Relaxed structures: Cmc21 Gd3GaO6(110) on R-3m RbTmS2(0001)

3 cells of Gd3GaO6(110) on 8 of RbTmS2(0001), with [1-10] along [1-100]; the film is strained by −2.6% and −3.4% in the plane and +3.3% along its normal. The learned potential PET-MAD placed the film on the substrate, for up to three pairs of terminations. DFT then relaxed up to 6 Å on each side of the interface, with the rest of the substrate held and the rest of the film rigid, and the same atoms of each slab alone.

The interface (18 Ga, 54 Gd, 108 O, 24 Rb, 48 S and 24 Tm atoms), relaxed in r2SCAN+rVV10:
276
Lattice="-5.9726 -3.4483 0 7.9634 -13.7931 0 0 0 57.6" pbc="T T F"
Rb 3.96 -13.806 6.536
Rb 1.97 -10.357 6.536
Rb -0.021 -6.909 6.536
Rb -2.012 -3.461 6.536
S 1.988 -14.941 8.622
S 5.967 -14.944 8.604
S -0.002 -11.493 8.622
S 3.976 -11.495 8.604
S -1.993 -8.045 8.622
S 1.986 -8.047 8.604
S -3.984 -4.596 8.622
S -0.005 -4.599 8.604
Tm 3.961 -16.102 10.121
Tm 1.97 -12.654 10.121
Tm 5.982 -12.639 10.091
Tm -0.021 -9.206 10.121
Tm 3.991 -9.191 10.091
Tm -2.012 -5.757 10.121
Tm 2 -5.742 10.091
Tm 0.009 -2.294 10.091
S 3.99 -13.785 11.615
S 7.949 -13.799 11.616
S 5.958 -10.35 11.616
S 2 -10.337 11.615
S 0.009 -6.889 11.615
S 3.968 -6.902 11.616
S 1.977 -3.454 11.616
S -1.982 -3.44 11.615
Rb 1.991 -14.942 13.938
Rb 0 -11.494 13.938
Rb 3.982 -11.494 13.938
Rb -1.991 -8.046 13.938
Rb 1.991 -8.046 13.938
Rb -3.982 -4.598 13.938
Rb 0 -4.598 13.938
Rb -1.991 -1.149 13.938
S 1.991 -12.644 16.288
S 5.973 -12.644 16.288
S 0 -9.195 16.288
S 3.982 -9.195 16.288
S -1.991 -5.747 16.288
S 1.991 -5.747 16.288
S -3.982 -2.299 16.288
S 0 -2.299 16.288
Tm 3.982 -13.793 17.741
Tm 1.991 -10.345 17.741
Tm 5.973 -10.345 17.741
Tm 0 -6.896 17.741
Tm 3.982 -6.897 17.741
Tm -1.991 -3.448 17.741
Tm 1.991 -3.448 17.741
Tm 0 0 17.741
S 1.991 -14.942 19.194
S 0 -11.494 19.194
S 3.982 -11.494 19.194
S -1.991 -8.046 19.194
S 1.991 -8.046 19.194
S -3.982 -4.598 19.194
S 0 -4.598 19.194
S -1.991 -1.149 19.194
Rb 1.991 -12.644 21.543
Rb 5.973 -12.644 21.543
Rb 0 -9.195 21.543
Rb 3.982 -9.195 21.543
Rb -1.991 -5.747 21.543
Rb 1.991 -5.747 21.543
Rb -3.982 -2.299 21.543
Rb 0 -2.299 21.543
S 7.929 -13.803 23.831
S 3.995 -13.75 23.9
S 5.935 -10.315 23.896
S 3.971 -6.918 23.933
S 1.981 -3.508 23.874
S -1.931 -3.445 23.894
S 1.997 -10.325 23.965
S 0.047 -6.898 23.95
Tm -4.005 -4.634 25.236
Tm 1.944 -14.92 25.291
Tm 5.992 -14.911 25.316
Tm -0.011 -11.49 25.409
Tm 3.992 -11.469 25.413
Tm -1.981 -8.085 25.357
Tm 0.04 -4.602 25.378
Tm 2.019 -8.049 25.451
S -4.034 -2.358 26.545
S -2.041 -5.755 26.645
S 1.984 -12.683 26.786
S -0.03 -9.169 26.816
S 6.019 -12.611 26.863
S 4.025 -9.191 26.935
S 0.055 -2.25 26.916
S 2.055 -5.735 26.988
Rb -2.217 -3.496 28.577
Rb 4.009 -14.136 28.677
Rb 1.866 -10.407 28.921
Rb -0.261 -6.707 28.85
O -0.462 -9.736 30.644
Gd 3.34 -6.605 30.615
O 2.165 -14.296 30.689
Gd 5.984 -11.186 30.669
O -3.133 -5.148 30.667
Gd 0.67 -2.05 30.66
O 4.797 -12.938 30.946
O 2.158 -8.373 30.854
O -0.501 -3.841 30.878
Ga 3.069 -12.928 31.539
Ga 0.45 -8.378 31.498
Ga -2.217 -3.78 31.538
O -2.955 -2.132 31.572
O 2.328 -11.296 31.652
O -0.31 -6.755 31.678
O 5.207 -9.835 32.145
O 2.546 -5.242 32.087
O -0.099 -0.648 32.103
Gd 2.865 -15.875 32.293
Gd 0.184 -11.265 32.332
Gd -2.462 -6.688 32.311
O 6.676 -12.043 32.666
O 3.995 -7.432 32.652
O 1.342 -2.858 32.669
Gd 5.705 -14.036 32.876
Gd 3.046 -9.432 32.896
Gd 0.392 -4.86 32.886
O 3.366 -13.811 33.181
O 0.722 -9.203 33.172
O -1.945 -4.618 33.188
O 0.967 -12.136 34.279
O -1.697 -7.541 34.277
O -4.342 -2.939 34.265
Gd 5.951 -10.833 34.362
Gd 3.292 -6.232 34.362
Gd 0.636 -1.636 34.361
O 3.742 -10.685 34.644
O 1.09 -6.088 34.647
O -1.569 -1.492 34.637
O 5.306 -12.892 34.996
O 2.649 -8.291 35
O -0.008 -3.696 35.002
Gd 3.119 -12.738 35.145
Gd 0.46 -8.136 35.141
Gd -2.191 -3.539 35.153
O 1.901 -14.648 35.729
O -0.755 -10.05 35.721
O -3.412 -5.451 35.727
Ga 2.986 -16.092 35.886
Ga 0.331 -11.493 35.895
Ga -2.326 -6.894 35.895
O 5.545 -9.607 36.517
O 2.89 -5.009 36.517
O 0.236 -0.412 36.517
Gd 5.982 -14.162 36.662
Gd 3.327 -9.564 36.662
Gd 0.673 -4.967 36.662
O 1.885 -11.517 36.922
O -0.769 -6.919 36.922
O -3.424 -2.321 36.922
O 3.722 -13.517 37.626
O 1.068 -8.92 37.626
O -1.587 -4.322 37.626
Gd 1.333 -13.809 37.879
Gd -1.321 -9.211 37.879
Gd -3.976 -4.614 37.879
O 6.215 -12.296 38.026
O 3.56 -7.699 38.026
O 0.906 -3.101 38.026
Ga 4.479 -12.173 38.676
Ga 1.824 -7.575 38.676
Ga -0.83 -2.977 38.676
O 3.758 -10.514 38.829
O 1.104 -5.916 38.829
O -1.551 -1.318 38.829
Gd 4.186 -15.216 39.421
Gd 1.532 -10.618 39.421
Gd -1.123 -6.021 39.421
O 0.567 -12.577 39.553
O -2.088 -7.98 39.553
O -4.742 -3.382 39.553
O 2.112 -14.706 39.86
O -0.542 -10.108 39.86
O -3.197 -5.511 39.86
Gd 7.08 -13.245 40.152
Gd 4.426 -8.647 40.152
Gd 1.771 -4.049 40.152
O 4.721 -13.055 40.298
O 2.066 -8.457 40.298
O -0.588 -3.86 40.298
O 2.304 -11.397 41.437
O -0.35 -6.799 41.437
O -3.005 -2.201 41.437
Gd 1.308 -13.529 41.578
Gd -1.347 -8.931 41.578
Gd -4.001 -4.334 41.578
O 5.059 -9.941 41.869
O 2.404 -5.344 41.869
O -0.25 -0.746 41.869
O 6.628 -12.141 42.175
O 3.974 -7.543 42.175
O 1.319 -2.946 42.175
Gd 4.442 -11.964 42.305
Gd 1.788 -7.366 42.305
Gd -0.867 -2.768 42.305
O 3.278 -13.839 42.908
O 0.624 -9.241 42.908
O -2.031 -4.643 42.908
Ga 4.32 -15.327 43.061
Ga 1.665 -10.73 43.061
Ga -0.989 -6.132 43.061
O 0.898 -12.29 43.709
O -1.756 -7.692 43.709
O -4.411 -3.094 43.709
Gd 7.308 -13.396 43.853
Gd 4.653 -8.799 43.853
Gd 1.999 -4.201 43.853
O 3.211 -10.751 44.113
O 0.557 -6.154 44.113
O -2.097 -1.556 44.113
O 5.048 -12.752 44.818
O 2.394 -8.154 44.818
O -0.261 -3.556 44.818
Gd 2.659 -13.043 45.07
Gd 0.005 -8.446 45.07
Gd -2.65 -3.848 45.07
O 1.569 -14.979 45.217
O -1.086 -10.381 45.217
O -3.74 -5.783 45.217
Ga 5.805 -11.407 45.867
Ga 3.15 -6.809 45.867
Ga 0.496 -2.212 45.867
O 5.075 -9.746 45.988
O 2.421 -5.148 45.988
O -0.234 -0.55 45.988
Gd 5.512 -14.446 46.623
Gd 2.858 -9.848 46.623
Gd 0.203 -5.251 46.623
O 1.908 -11.809 46.687
O -0.747 -7.211 46.687
O -3.401 -2.613 46.687
O 3.431 -13.962 47.054
O 0.776 -9.364 47.054
O -1.878 -4.766 47.054
Gd 2.457 -15.939 47.261
Gd -0.198 -11.341 47.261
Gd -2.852 -6.743 47.261
O 6.095 -12.317 47.444
O 3.44 -7.72 47.444
O 0.786 -3.122 47.444
O 3.637 -10.678 48.574
O 0.983 -6.08 48.574
O -1.672 -1.483 48.574
Gd 2.692 -12.771 48.787
Gd 0.038 -8.173 48.787
Gd -2.617 -3.575 48.787
O 0.454 -12.635 48.907
O -2.2 -8.037 48.907
O -4.855 -3.44 48.907
Gd 5.662 -11.25 49.37
Gd 3.007 -6.652 49.37
Gd 0.353 -2.055 49.37
O 1.921 -14.81 49.482
O -0.733 -10.213 49.482
O -3.387 -5.615 49.482
O 4.699 -13.139 49.986
O 2.044 -8.541 49.986
O -0.61 -3.943 49.986
Ga 5.716 -14.603 50.296
Ga 3.061 -10.005 50.296
Ga 0.407 -5.408 50.296
Gd 2.75 -16.233 50.768
Gd 0.095 -11.635 50.768
O 2.187 -11.521 50.816
Gd -2.559 -7.037 50.768
O -0.468 -6.923 50.816
O -3.122 -2.326 50.816
O 4.742 -9.855 51.05
O 2.087 -5.258 51.05
O -0.567 -0.66 51.05

The strained slab of Cmc21 Gd3GaO6(110) alone (18 Ga, 54 Gd and 108 O atoms), relaxed in r2SCAN+rVV10:
180
Lattice="-5.9726 -3.4483 0 7.9634 -13.7931 0 0 0 33.6" pbc="T T F"
O 2.171 -14.403 6.515
O -0.483 -9.806 6.515
O -3.138 -5.208 6.515
O 4.888 -13.058 6.747
O 2.234 -8.46 6.747
O -0.421 -3.862 6.747
Gd 5.997 -11.247 6.774
Gd 3.343 -6.649 6.774
Gd 0.688 -2.051 6.774
Ga 3.14 -13.025 7.278
Ga 0.486 -8.427 7.278
Ga -2.168 -3.83 7.278
O 2.416 -11.398 7.584
O -0.239 -6.8 7.583
O -2.893 -2.202 7.583
Gd 2.924 -15.892 8.22
Gd 0.27 -11.294 8.22
O 5.232 -9.852 8.174
Gd -2.384 -6.697 8.22
O 2.578 -5.255 8.174
O -0.077 -0.657 8.174
O 6.703 -12.075 8.642
O 4.049 -7.477 8.643
O 1.394 -2.879 8.642
Gd 5.71 -14.081 8.835
Gd 3.056 -9.483 8.835
Gd 0.401 -4.885 8.835
O 3.392 -13.824 9.022
O 0.738 -9.226 9.022
O -1.917 -4.629 9.022
O 0.975 -12.14 10.209
O -1.679 -7.543 10.208
O -4.334 -2.945 10.208
Gd 5.944 -10.843 10.335
Gd 3.29 -6.245 10.335
Gd 0.635 -1.647 10.335
O 3.741 -10.711 10.594
O 1.086 -6.114 10.594
O -1.568 -1.516 10.594
O 5.298 -12.924 10.915
O 2.644 -8.326 10.915
O -0.011 -3.728 10.915
Gd 3.113 -12.771 11.024
Gd 0.458 -8.173 11.024
Gd -2.196 -3.575 11.024
O 1.907 -14.666 11.654
O -0.748 -10.069 11.654
O -3.402 -5.471 11.654
Ga 2.997 -16.106 11.83
Ga 0.342 -11.508 11.83
Ga -2.312 -6.91 11.83
O 5.551 -9.627 12.449
O 2.896 -5.03 12.449
O 0.242 -0.432 12.449
Gd 5.987 -14.182 12.593
Gd 3.333 -9.585 12.593
Gd 0.678 -4.987 12.593
O 1.891 -11.537 12.853
O -0.763 -6.94 12.853
O -3.418 -2.342 12.853
O 3.728 -13.538 13.558
O 1.074 -8.94 13.558
O -1.581 -4.342 13.558
Gd 1.339 -13.829 13.81
Gd -1.315 -9.232 13.81
Gd -3.97 -4.634 13.81
O 6.221 -12.317 13.957
O 3.566 -7.719 13.957
O 0.912 -3.121 13.957
Ga 4.484 -12.193 14.607
Ga 1.83 -7.595 14.607
Ga -0.824 -2.998 14.607
O 3.764 -10.534 14.761
O 1.11 -5.937 14.761
O -1.545 -1.339 14.761
Gd 4.192 -15.236 15.352
Gd 1.537 -10.639 15.352
Gd -1.117 -6.041 15.352
O 0.572 -12.598 15.485
O -2.082 -8 15.485
O -4.737 -3.402 15.485
O 2.118 -14.727 15.791
O -0.537 -10.129 15.791
O -3.191 -5.531 15.791
Gd 7.086 -13.265 16.083
Gd 4.432 -8.667 16.083
Gd 1.777 -4.07 16.083
O 4.726 -13.076 16.23
O 2.072 -8.478 16.23
O -0.582 -3.88 16.23
O 2.31 -11.417 17.368
O -0.345 -6.819 17.368
O -2.999 -2.222 17.368
Gd 1.314 -13.55 17.51
Gd -1.341 -8.952 17.51
Gd -3.995 -4.354 17.51
O 5.065 -9.962 17.801
O 2.41 -5.364 17.801
O -0.244 -0.766 17.801
O 6.634 -12.162 18.106
O 3.98 -7.564 18.106
O 1.325 -2.966 18.106
Gd 4.448 -11.984 18.237
Gd 1.793 -7.386 18.237
Gd -0.861 -2.789 18.237
O 3.284 -13.859 18.839
O 0.629 -9.261 18.839
O -2.025 -4.664 18.839
Ga 4.326 -15.348 18.992
Ga 1.671 -10.75 18.992
Ga -0.983 -6.153 18.992
O 0.904 -12.31 19.64
O -1.75 -7.712 19.64
O -4.405 -3.115 19.64
Gd 7.314 -13.417 19.785
Gd 4.659 -8.819 19.785
Gd 2.005 -4.221 19.785
O 3.217 -10.772 20.044
O 0.563 -6.174 20.044
O -2.092 -1.576 20.044
O 5.054 -12.772 20.749
O 2.4 -8.175 20.749
O -0.255 -3.577 20.749
Gd 2.665 -13.064 21.001
Gd 0.011 -8.466 21.001
Gd -2.644 -3.868 21.001
O 1.574 -14.999 21.148
O -1.08 -10.402 21.148
O -3.735 -5.804 21.148
Ga 5.811 -11.427 21.799
Ga 3.156 -6.83 21.799
Ga 0.502 -2.232 21.799
O 5.081 -9.766 21.919
O 2.426 -5.169 21.919
O -0.228 -0.571 21.919
Gd 5.518 -14.467 22.555
O 1.913 -11.829 22.618
Gd 2.864 -9.869 22.555
O -0.741 -7.232 22.618
Gd 0.209 -5.271 22.555
O -3.395 -2.634 22.618
O 3.436 -13.982 22.985
O 0.782 -9.385 22.985
O -1.873 -4.787 22.985
Gd 2.463 -15.959 23.192
Gd -0.192 -11.362 23.192
Gd -2.846 -6.764 23.192
O 6.101 -12.338 23.375
O 3.446 -7.74 23.375
O 0.792 -3.142 23.375
O 3.643 -10.699 24.505
O 0.989 -6.101 24.505
O -1.666 -1.503 24.505
Gd 2.698 -12.791 24.718
Gd 0.043 -8.194 24.718
Gd -2.611 -3.596 24.718
O 0.46 -12.655 24.838
O -2.194 -8.058 24.838
O -4.849 -3.46 24.838
Gd 5.668 -11.271 25.301
Gd 3.013 -6.673 25.301
Gd 0.359 -2.075 25.301
O 1.927 -14.831 25.413
O -0.727 -10.233 25.413
O -3.382 -5.635 25.413
O 4.705 -13.159 25.917
O 2.05 -8.562 25.917
O -0.604 -3.964 25.917
Ga 5.722 -14.623 26.227
Ga 3.067 -10.026 26.227
Ga 0.413 -5.428 26.227
Gd 2.756 -16.253 26.7
Gd 0.101 -11.656 26.7
O 2.193 -11.542 26.748
Gd -2.553 -7.058 26.7
O -0.462 -6.944 26.748
O -3.116 -2.346 26.748
O 4.748 -9.876 26.982
O 2.093 -5.278 26.982
O -0.561 -0.68 26.982
